Relaxed structures: Pnma GdAlO3(100) on C2221 Y3TaO7(100)

2 cells of GdAlO3(100) on 1 of Y3TaO7(100), with [010] along [001]; the film is strained by +0.4% and +0.3% in the plane and +0.2% along its normal. The learned potential PET-MAD placed the film on the substrate, for up to three pairs of terminations. DFT then relaxed up to 6 Å on each side of the interface, with the rest of the substrate held and the rest of the film rigid, and the same atoms of each slab alone.

The interface (28 Al, 28 Gd, 154 O, 10 Ta and 30 Y atoms), relaxed in r2SCAN+rVV10:
250
Lattice="7.4245 0 0 0 10.4666 0 0 0 50.4" pbc="T T F"
O 0.417 5.603 6.646
Y 1.812 3.133 6.855
O 3.75 4.046 6.932
Y 1.044 7.568 7.244
O 2.958 6.765 7.399
O 7.15 3.183 7.646
O 2.068 1.515 8.149
Ta 7.237 4.912 8.34
Ta 3.646 5.288 8.339
O 5.77 9.064 8.255
O 5.526 5.796 8.416
O 1.766 9.24 8.477
O 1.81 4.463 8.592
O 5.46 1.238 8.742
Y 3.766 0.016 8.751
Y 7.321 0.11 8.802
O 0.405 6.81 9.173
Y 5.637 7.655 9.919
O 3.897 3.983 9.954
O 3.588 6.558 10.032
Y 1.845 2.888 10.222
O 7.236 4.234 10.203
Y 5.592 2.62 10.378
Y 1.927 7.981 10.421
O 0.251 1.337 10.666
O 4.019 9.201 10.677
O 7.19 9.177 10.682
O 3.355 1.291 10.771
Y 3.761 5.263 11.943
Ta 0 0 12.187
Ta 3.712 0 12.171
O 5.568 0.704 12.179
O 5.568 3.781 12.179
O 1.856 3.882 12.179
O 5.568 6.585 12.179
O 1.856 6.686 12.179
O 1.856 9.762 12.179
Y 0 5.233 12.374
O 0.308 1.335 13.551
O 7.117 9.132 13.551
O 3.524 1.288 13.703
O 3.9 9.179 13.703
Y 5.622 2.433 13.914
Y 1.802 8.034 13.914
Y 1.91 2.801 14.17
Y 5.515 7.666 14.17
O 7.236 3.945 14.381
O 0.188 6.521 14.381
O 4.02 3.898 14.532
O 3.405 6.568 14.532
Y 3.712 0 15.71
O 5.568 1.351 15.905
O 1.856 1.453 15.905
O 1.856 4.529 15.905
Ta 0 5.233 15.912
Ta 3.712 5.233 15.897
O 5.568 5.938 15.905
O 5.568 9.014 15.905
O 1.856 9.116 15.905
Y 0 0 16.1
O 7.117 3.898 17.277
O 0.308 6.568 17.277
O 3.9 3.945 17.428
O 3.524 6.521 17.428
Y 1.802 2.801 17.64
Y 5.622 7.666 17.64
Y 5.515 2.433 17.895
Y 1.91 8.034 17.895
O 0.188 1.288 18.107
O 7.236 9.179 18.107
O 3.405 1.335 18.258
O 4.02 9.132 18.258
Y 3.712 5.233 19.435
O 5.658 6.584 19.512
O 1.845 9.891 19.539
O 5.556 0.744 19.634
Y 0.059 5.29 19.602
Ta 3.698 10.436 19.6
Ta 7.411 10.422 19.61
O 1.818 3.808 19.698
O 5.624 3.789 19.738
O 1.811 6.711 19.677
O 7.02 9.119 20.933
O 0.283 1.276 21.107
O 3.894 9.045 21.056
O 3.494 1.218 21.209
Y 5.554 2.397 21.41
O 3.831 5.877 21.484
Y 5.463 7.508 21.559
Y 1.997 7.448 21.793
Y 1.917 2.608 21.926
O 7.379 6.286 21.886
O 1.891 4.615 22.587
O 7.112 3.434 22.774
O 4.167 3.552 22.79
Y 0.018 10.412 22.93
O 1.753 9.163 22.999
Y 3.693 10.261 22.97
O 5.515 1.192 23.28
O 5.752 9.081 23.297
O 3.844 7.291 23.355
Ta 0.182 5.125 23.535
Ta 3.532 5.327 23.472
O 1.891 1.199 23.799
O 5.669 5.561 23.895
O 1.692 6.289 24.146
Y 5.477 2.962 24.594
Y 5.451 7.705 24.816
O 0.188 4.41 25.349
O 3.507 4.518 25.285
O 3.958 1.847 25.907
O 7.095 1.811 25.898
Gd 1.819 1.059 26.1
O 7.123 7.137 26.079
O 3.889 7.131 26.174
Gd 1.802 6.03 26.417
O 5.496 9.141 26.691
O 5.524 3.742 26.897
O 1.82 3.052 27.047
Al 3.663 3.419 26.958
Al 7.386 3.395 26.955
O 1.792 8.325 27.086
Al 3.679 8.566 27.229
Al 7.335 8.556 27.192
Gd 5.522 0.889 27.299
Gd 5.518 5.922 27.388
O 0.207 10.18 28.01
O 3.373 10.202 27.999
O 0.257 4.967 28.065
O 3.361 4.972 28.061
O 3.941 2.361 28.57
O 7.1 2.354 28.563
O 3.981 7.608 28.705
O 7.026 7.579 28.66
Gd 1.807 3.475 29.367
Gd 1.794 8.758 29.432
O 5.511 0.426 29.58
Al 3.63 0.832 29.627
Al 7.399 0.829 29.627
O 5.513 5.607 29.62
Al 3.626 6.046 29.695
Al 7.404 6.038 29.688
O 1.802 1.189 29.787
O 1.801 6.48 29.794
Gd 5.519 3.336 29.941
Gd 5.52 8.638 30.012
O 0.273 4.534 30.788
O 3.337 4.532 30.791
O 0.24 9.774 30.781
O 3.365 9.769 30.781
O 3.969 1.922 31.207
O 7.055 1.918 31.2
O 3.969 7.146 31.244
O 7.056 7.149 31.227
Gd 1.799 0.743 32.105
Gd 1.799 5.977 32.105
O 5.532 3.865 32.241
O 5.532 9.099 32.241
Al 3.657 3.422 32.334
Al 7.369 3.422 32.334
Al 3.657 8.655 32.334
Al 7.369 8.655 32.334
O 1.783 2.978 32.425
O 1.783 8.211 32.425
Gd 5.516 0.865 32.56
Gd 5.516 6.099 32.56
O 0.293 4.939 33.469
O 3.334 4.914 33.463
O 3.334 10.147 33.463
O 0.293 10.172 33.469
O 4.005 2.322 33.842
O 7.045 2.297 33.846
O 7.045 7.53 33.846
O 4.005 7.555 33.842
Gd 1.803 3.484 34.751
Gd 1.803 8.718 34.751
O 5.495 0.362 34.886
O 5.495 5.596 34.886
Al 3.657 0.806 34.977
Al 7.369 0.805 34.977
Al 3.657 6.039 34.977
Al 7.369 6.039 34.977
O 1.82 1.249 35.069
O 1.82 6.483 35.069
Gd 5.511 3.359 35.206
Gd 5.511 8.592 35.206
O 0.27 4.548 36.11
O 3.309 4.521 36.112
O 0.27 9.781 36.11
O 3.309 9.754 36.112
O 3.981 1.929 36.491
O 7.021 1.905 36.487
O 7.021 7.138 36.487
O 3.981 7.163 36.491
Gd 1.799 0.743 37.393
Gd 1.799 5.977 37.393
O 5.532 3.865 37.53
O 5.532 9.099 37.53
Al 3.657 3.422 37.623
Al 7.369 3.422 37.623
Al 3.657 8.655 37.623
Al 7.369 8.655 37.623
O 1.783 2.978 37.714
O 1.783 8.211 37.714
Gd 5.516 0.865 37.849
Gd 5.516 6.099 37.849
O 0.271 4.96 38.704
O 3.332 4.957 38.698
O 0.271 10.193 38.704
O 3.332 10.19 38.698
O 3.979 2.32 39.147
O 3.979 7.553 39.147
O 7.038 2.316 39.151
O 7.038 7.55 39.151
Gd 1.797 3.464 39.969
Gd 1.797 8.697 39.969
O 5.511 0.383 40.201
O 5.511 5.616 40.201
Al 3.637 0.809 40.269
Al 7.386 0.809 40.27
Al 3.637 6.043 40.269
Al 7.386 6.042 40.27
O 1.8 1.247 40.368
O 1.8 6.48 40.368
Gd 5.511 3.309 40.527
Gd 5.511 8.542 40.527
O 0.261 4.483 41.259
O 3.336 4.484 41.258
O 0.261 9.716 41.259
O 3.336 9.717 41.258
O 3.95 1.913 41.858
O 7.073 1.913 41.86
O 3.95 7.146 41.858
O 7.073 7.146 41.86
Gd 1.8 0.774 42.75
Gd 1.8 6.007 42.75
Al 0.04 3.553 42.801
Al 3.559 3.553 42.8
O 5.511 3.663 42.837
Al 0.04 8.787 42.801
Al 3.559 8.787 42.8
O 5.511 8.896 42.837
Gd 5.511 0.637 43.101
O 1.8 2.989 43.064
Gd 5.511 5.87 43.101
O 1.8 8.222 43.064
O 0.06 5.084 43.797
O 3.539 5.085 43.798
O 0.06 10.318 43.797
O 3.539 10.318 43.798

The strained slab of Pnma GdAlO3(100) alone (28 Al, 28 Gd and 84 O atoms), relaxed in r2SCAN+rVV10:
140
Lattice="7.4245 0 0 0 10.4666 0 0 0 30.72" pbc="T T F"
O 3.767 1.762 6.504
O 7.262 1.762 6.503
O 3.767 6.995 6.504
O 7.262 6.995 6.503
Gd 1.802 0.947 7.229
Gd 1.802 6.181 7.23
O 5.514 3.813 7.263
O 5.514 9.047 7.263
O 1.802 3.214 7.447
O 1.802 8.448 7.447
Al 3.749 3.274 7.508
Al 7.279 3.274 7.507
Al 3.75 8.508 7.508
Al 7.279 8.508 7.506
Gd 5.514 0.828 7.562
Gd 5.514 6.061 7.562
O 0.205 4.894 8.48
O 3.398 4.894 8.481
O 0.205 10.127 8.48
O 3.398 10.127 8.481
O 3.947 2.325 9.041
O 7.083 2.325 9.039
O 3.947 7.559 9.041
O 7.083 7.558 9.039
Gd 1.802 3.511 9.806
Gd 1.802 8.745 9.806
O 5.514 0.398 9.986
O 5.514 5.631 9.986
Al 3.677 0.791 10.061
Al 7.352 0.791 10.061
O 1.803 1.178 10.075
Al 3.677 6.024 10.061
Al 7.352 6.024 10.061
O 1.803 6.412 10.075
Gd 5.517 3.379 10.337
Gd 5.517 8.612 10.337
O 0.26 4.535 11.19
O 3.35 4.532 11.193
O 0.26 9.769 11.19
O 3.35 9.765 11.193
O 3.956 1.907 11.613
O 7.069 1.904 11.608
O 3.956 7.14 11.613
O 7.069 7.138 11.608
Gd 1.799 0.735 12.488
Gd 1.799 5.968 12.488
O 5.532 3.857 12.625
O 5.532 9.09 12.625
Al 3.657 3.413 12.717
Al 7.369 3.413 12.718
Al 3.657 8.646 12.717
Al 7.369 8.646 12.718
O 1.783 2.97 12.809
O 1.783 8.203 12.809
Gd 5.516 0.857 12.944
Gd 5.516 6.09 12.944
O 3.334 4.905 13.847
O 3.334 10.139 13.847
O 0.293 4.93 13.852
O 0.293 10.164 13.852
O 4.005 2.313 14.226
O 7.045 2.288 14.23
O 4.005 7.546 14.226
O 7.045 7.522 14.23
Gd 1.804 3.476 15.135
Gd 1.804 8.709 15.135
O 5.495 0.354 15.269
O 5.495 5.587 15.269
Al 3.657 0.797 15.361
Al 7.369 0.797 15.361
Al 3.657 6.031 15.361
Al 7.369 6.03 15.361
O 1.82 1.241 15.452
O 1.82 6.474 15.452
Gd 5.511 3.35 15.589
Gd 5.511 8.583 15.589
O 0.27 4.539 16.494
O 3.309 4.513 16.496
O 3.309 9.746 16.496
O 0.27 9.772 16.494
O 3.981 1.921 16.874
O 7.021 1.896 16.87
O 7.021 7.13 16.87
O 3.981 7.154 16.874
Gd 1.799 0.735 17.777
Gd 1.799 5.968 17.777
O 5.532 3.857 17.914
O 5.532 9.09 17.914
Al 3.657 3.413 18.006
Al 7.369 3.413 18.007
Al 3.657 8.646 18.006
Al 7.369 8.646 18.007
O 1.783 2.97 18.098
O 1.783 8.203 18.098
Gd 5.516 0.857 18.233
Gd 5.516 6.09 18.233
O 3.333 4.948 19.082
O 0.271 4.952 19.088
O 0.271 10.185 19.088
O 3.333 10.181 19.082
O 3.979 2.311 19.531
O 7.038 2.308 19.534
O 3.979 7.544 19.531
O 7.038 7.541 19.534
Gd 1.797 3.455 20.353
Gd 1.797 8.688 20.353
O 5.511 0.374 20.585
O 5.511 5.607 20.585
Al 3.637 0.801 20.652
Al 7.386 0.8 20.653
Al 3.637 6.034 20.652
Al 7.386 6.034 20.653
O 1.8 1.238 20.752
O 1.8 6.472 20.752
Gd 5.511 3.3 20.91
Gd 5.511 8.533 20.91
O 0.261 4.474 21.642
O 3.336 4.475 21.641
O 0.261 9.708 21.642
O 3.336 9.709 21.641
O 3.95 1.904 22.242
O 7.073 1.904 22.244
O 3.95 7.138 22.242
O 7.073 7.137 22.244
Gd 1.8 0.765 23.133
Gd 1.8 5.998 23.133
Al 0.04 3.545 23.184
Al 3.559 3.545 23.184
O 5.511 3.655 23.22
Al 0.04 8.778 23.184
Al 3.559 8.778 23.184
O 5.511 8.888 23.22
O 1.8 2.98 23.447
O 1.8 8.213 23.447
Gd 5.511 0.628 23.485
Gd 5.511 5.862 23.485
O 0.06 5.076 24.18
O 3.539 5.076 24.182
O 0.06 10.309 24.18
O 3.539 10.31 24.182

The interface (28 Al, 28 Gd, 154 O, 10 Ta and 30 Y atoms), relaxed in r2SCAN+rVV10:
250
Lattice="7.4245 0 0 0 10.4666 0 0 0 51.84" pbc="T T F"
O 3.774 9.032 6.726
Y 2.032 7.79 6.968
Y 5.387 7.5 7.082
O 3.511 6.337 7.221
O 0.135 6.504 7.152
O 4.539 3.683 7.731
O 1.843 4.64 8.624
O 5.846 8.801 8.599
Y 3.717 10.335 8.646
O 1.893 1.14 8.738
Ta 3.817 4.973 8.67
O 1.731 8.833 8.741
Ta 0.07 5.366 8.824
O 5.585 5.987 8.784
O 5.502 1.006 9.025
Y 7.42 10.43 9.149
O 7.055 3.767 9.709
Y 1.805 2.714 10.255
O 3.789 3.909 10.334
O 0.275 6.437 10.304
O 3.564 6.517 10.304
Y 5.551 7.633 10.515
Y 5.457 2.421 10.656
Y 1.97 7.976 10.787
O 3.978 9.224 10.934
O 0.203 1.313 10.993
O 7.219 9.139 11.007
O 3.346 1.372 11.203
Y 3.68 5.197 12.259
Ta 0 0 12.491
Ta 3.712 0 12.475
O 5.568 0.704 12.483
O 5.568 3.781 12.483
O 1.856 3.882 12.483
O 5.568 6.585 12.483
O 1.856 6.686 12.483
O 1.856 9.762 12.483
Y 0 5.233 12.678
O 0.308 1.335 13.855
O 7.117 9.132 13.855
O 3.524 1.288 14.007
O 3.9 9.179 14.007
Y 5.622 2.433 14.218
Y 1.802 8.034 14.218
Y 1.91 2.801 14.474
Y 5.515 7.666 14.474
O 7.236 3.945 14.685
O 0.188 6.521 14.685
O 4.02 3.898 14.836
O 3.405 6.568 14.836
Y 3.712 0 16.014
O 5.568 1.351 16.209
O 1.856 1.453 16.209
O 1.856 4.529 16.209
Ta 0 5.233 16.216
Ta 3.712 5.233 16.201
O 5.568 5.938 16.209
O 5.568 9.014 16.209
O 1.856 9.116 16.209
Y 0 0 16.404
O 7.117 3.898 17.581
O 0.308 6.568 17.581
O 3.9 3.945 17.732
O 3.524 6.521 17.732
Y 1.802 2.801 17.944
Y 5.622 7.666 17.944
Y 5.515 2.433 18.199
Y 1.91 8.034 18.199
O 0.188 1.288 18.411
O 7.236 9.179 18.411
O 3.405 1.335 18.562
O 4.02 9.132 18.562
Y 3.712 5.233 19.739
Ta 0.012 0.028 19.943
O 5.572 0.666 19.943
O 1.821 6.648 19.893
O 5.615 6.582 19.932
O 1.848 9.723 19.932
Ta 3.704 10.461 19.908
O 1.906 3.846 20.046
O 5.521 3.772 20.009
Y 0.035 5.181 20.238
O 0.368 1.379 21.225
O 3.495 1.292 21.421
O 3.942 9.13 21.391
O 7.163 9.208 21.458
Y 1.772 7.976 21.602
Y 5.638 2.363 21.738
Y 5.608 7.639 21.906
O 3.496 6.396 22.018
Y 1.919 2.724 22.189
O 0.201 6.481 22.167
O 7.253 3.844 22.267
O 4.088 3.654 22.777
Y 3.721 10.45 23.283
O 5.654 1.032 23.423
Ta 3.684 5.333 23.52
O 5.586 5.875 23.624
O 1.971 8.929 23.578
O 1.826 1.177 23.701
O 1.88 4.667 23.708
Y 0.032 10.369 23.737
Ta 7.377 5 23.837
O 5.287 8.81 23.794
O 3.564 6.447 25.111
O 0.226 6.476 25.141
O 6.97 3.908 25.242
Y 5.697 7.526 25.36
Y 1.808 7.822 25.388
O 7.379 9.234 25.758
O 1.825 2.936 27.408
O 5.175 2.924 27.426
O 5.148 8.114 27.401
Gd 7.206 3.772 27.501
O 1.921 8.163 27.501
Gd 7.252 9.192 27.995
O 3.514 0.913 28.248
O 7.226 1.543 28.312
O 3.514 6.142 28.314
O 7.232 6.912 28.389
Al 1.74 1.483 28.456
Al 5.287 1.477 28.466
Gd 3.505 3.901 28.536
Al 1.753 6.669 28.576
Al 5.279 6.67 28.564
Gd 3.541 9.199 28.714
O 1.343 5.075 29.412
O 5.693 5.07 29.395
O 1.393 10.294 29.4
O 5.647 10.286 29.387
O 1.934 2.409 30.003
O 5.106 2.4 30.013
O 1.969 7.674 30.045
O 5.066 7.686 30.021
Gd 7.233 1.297 30.74
Gd 7.232 6.471 30.76
O 3.518 4.345 30.915
Al 1.644 3.967 30.995
Al 5.391 3.963 30.994
O 3.521 9.626 30.99
O 7.231 8.801 31.114
Al 1.652 9.203 31.067
Al 5.389 9.203 31.069
O 7.231 3.577 31.157
Gd 3.518 1.428 31.34
Gd 3.521 6.587 31.343
O 5.7 0.248 32.149
O 1.374 5.483 32.148
O 5.669 5.481 32.141
O 1.345 0.251 32.153
O 1.976 2.864 32.587
O 5.057 2.868 32.584
O 1.967 8.102 32.605
O 5.067 8.101 32.593
Gd 7.228 4.037 33.469
Gd 7.228 9.27 33.469
O 3.536 0.915 33.606
O 3.536 6.148 33.606
Al 1.661 1.358 33.699
Al 5.374 1.358 33.699
Al 1.661 6.592 33.699
Al 5.374 6.592 33.699
O 7.212 1.802 33.791
O 7.212 7.035 33.791
Gd 3.52 3.915 33.925
Gd 3.52 9.148 33.925
O 1.338 5.099 34.828
O 5.722 5.074 34.834
O 1.338 10.333 34.828
O 5.722 10.308 34.834
O 2.01 2.458 35.207
O 5.05 2.483 35.211
O 2.01 7.691 35.207
O 5.05 7.716 35.211
Gd 7.232 1.296 36.116
Gd 7.232 6.529 36.116
Al 1.662 3.974 36.342
Al 5.374 3.975 36.342
O 3.5 4.418 36.251
Al 1.662 9.207 36.342
Al 5.374 9.208 36.342
O 3.5 9.651 36.251
O 7.249 3.53 36.434
O 7.249 8.764 36.434
Gd 3.515 1.421 36.571
Gd 3.515 6.654 36.571
O 5.699 0.232 37.475
O 1.314 0.259 37.477
O 1.314 5.492 37.477
O 5.699 5.466 37.475
O 1.986 2.85 37.856
O 5.026 2.875 37.852
O 1.986 8.084 37.856
O 5.026 8.108 37.852
Gd 7.228 4.037 38.758
Gd 7.228 9.27 38.758
O 3.536 0.915 38.895
O 3.536 6.148 38.895
Al 1.661 1.358 38.988
Al 5.374 1.358 38.988
Al 1.661 6.592 38.988
Al 5.374 6.592 38.988
O 7.212 1.802 39.079
O 7.212 7.035 39.079
Gd 3.52 3.915 39.214
Gd 3.52 9.148 39.214
O 1.337 5.056 40.063
O 5.7 5.053 40.069
O 1.337 10.29 40.063
O 5.7 10.287 40.069
O 1.984 2.46 40.512
O 5.043 2.464 40.516
O 1.984 7.694 40.512
O 5.043 7.697 40.516
Gd 7.226 1.316 41.334
Gd 7.226 6.55 41.334
Al 1.642 3.97 41.634
Al 5.391 3.971 41.635
O 3.515 4.397 41.566
Al 1.642 9.204 41.634
Al 5.391 9.204 41.635
O 3.515 9.631 41.566
O 7.229 3.533 41.733
O 7.229 8.766 41.733
Gd 3.515 1.471 41.892
Gd 3.515 6.705 41.892
O 1.34 0.296 42.623
O 5.69 0.297 42.624
O 1.34 5.529 42.623
O 5.69 5.53 42.624
O 1.955 2.867 43.224
O 5.077 2.868 43.225
O 1.955 8.1 43.224
O 5.077 8.101 43.225
Gd 7.229 4.006 44.115
Gd 7.229 9.24 44.115
O 3.515 1.117 44.202
Al 1.564 1.226 44.165
Al 5.469 1.227 44.166
O 3.515 6.35 44.202
Al 1.564 6.46 44.165
Al 5.469 6.46 44.166
O 7.229 1.791 44.429
O 7.229 7.025 44.429
Gd 3.516 4.143 44.466
Gd 3.516 9.376 44.466
O 1.543 4.928 45.163
O 5.489 4.929 45.161
O 1.543 10.162 45.163
O 5.489 10.162 45.161
